Relaxed structures: I4/mmm NbPd3(112) on Cmc21 Si2N2O(100)

1 cell of NbPd3(112) on 1 of Si2N2O(100), with [11-1] along [001]; the film is strained by −0.1% and −0.4% in the plane and +0.4% along its normal. The learned potential PET-MAD placed the film on the substrate, for up to three pairs of terminations. DFT then relaxed up to 6 Å on each side of the interface, with the rest of the substrate held and the rest of the film rigid, and the same atoms of each slab alone.

The interface (20 N, 6 Nb, 10 O, 18 Pd and 20 Si atoms), relaxed in r2SCAN+rVV10:
74
Lattice="4.8488 0 0 0 5.4893 0 0 0 48" pbc="T T F"
O 0.34 1.614 6.536
Si 0.057 1.877 8.005
N 3.216 2.065 8.577
N 0.759 3.452 8.601
Si 2.4 3.494 8.564
N 3.203 4.841 9.095
N 0.746 0.736 9.193
Si 2.412 0.851 9.495
Si 0.031 4.72 9.504
O 2.706 1.145 11.068
O 0.224 4.321 11.069
Si 2.423 0.83 12.638
Si 4.848 4.659 12.638
N 0.749 0.682 13
N 3.174 4.807 13
N 3.174 2.062 13.577
N 0.749 3.427 13.577
Si 4.848 1.915 13.939
Si 2.423 3.575 13.939
O 0.255 1.574 15.507
O 2.679 3.915 15.507
Si 4.848 1.915 17.075
Si 2.423 3.575 17.075
N 3.174 2.062 17.437
N 0.749 3.427 17.437
N 0.749 0.682 18.014
N 3.174 4.807 18.014
Si 2.423 0.83 18.376
Si 4.848 4.659 18.376
O 2.679 1.171 19.944
O 0.255 4.319 19.944
Si 2.423 0.83 21.512
Si 4.848 4.659 21.512
N 0.749 0.682 21.874
N 3.174 4.807 21.874
N 3.174 2.062 22.451
N 0.749 3.427 22.451
Si 4.848 1.915 22.813
Si 2.423 3.575 22.813
O 0.322 1.573 24.366
O 2.639 3.92 24.387
Si 0.026 1.839 25.939
Si 2.429 3.497 25.943
N 3.183 1.963 26.188
N 0.775 3.326 26.409
N 0.758 0.565 26.846
N 3.208 4.694 26.903
Si 2.44 0.726 27.104
Si 0.035 4.552 27.441
O 2.734 1.153 28.661
Pd 0.2 4.403 29.861
Pd 2.607 3.071 29.995
Pd 0.217 1.662 30.213
Nb 2.643 0.101 30.262
Pd 1.036 0.091 32.348
Nb 1.107 2.88 32.312
Pd 3.474 1.475 32.394
Pd 3.549 4.195 32.389
Pd 1.932 1.473 34.623
Pd 4.38 2.83 34.646
Pd 1.946 4.214 34.631
Nb 4.36 0.088 34.66
Pd 2.816 0.098 36.895
Pd 0.391 1.47 36.895
Nb 2.816 2.842 36.895
Pd 0.391 4.215 36.895
Pd 3.681 1.469 39.148
Pd 3.682 4.215 39.147
Pd 1.277 2.841 39.163
Nb 1.239 0.097 39.251
Nb 4.574 2.845 41.254
Pd 2.088 1.47 41.421
Pd 2.088 4.221 41.417
Pd 4.545 0.098 41.489

The strained slab of I4/mmm NbPd3(112) alone (6 Nb and 18 Pd atoms), relaxed in r2SCAN+rVV10:
24
Lattice="4.8488 0 0 0 5.4893 0 0 0 25.6" pbc="T T F"
Pd 0.29 1.485 7.144
Pd 2.667 2.84 7.061
Pd 0.29 4.195 7.143
Nb 2.682 0.096 7.313
Nb 1.146 2.841 9.294
Pd 1.108 0.096 9.405
Pd 3.537 1.474 9.42
Pd 3.538 4.206 9.42
Nb 4.407 0.095 11.698
Pd 1.985 1.475 11.665
Pd 4.421 2.84 11.674
Pd 1.985 4.207 11.665
Pd 2.87 0.096 13.926
Pd 0.446 1.468 13.926
Nb 2.87 2.841 13.926
Pd 0.446 4.213 13.926
Pd 3.735 1.468 16.179
Pd 1.331 2.84 16.194
Pd 3.736 4.214 16.177
Nb 1.294 0.095 16.281
Nb 4.628 2.844 18.285
Pd 2.142 4.22 18.448
Pd 4.6 0.097 18.519
Pd 2.143 1.468 18.452
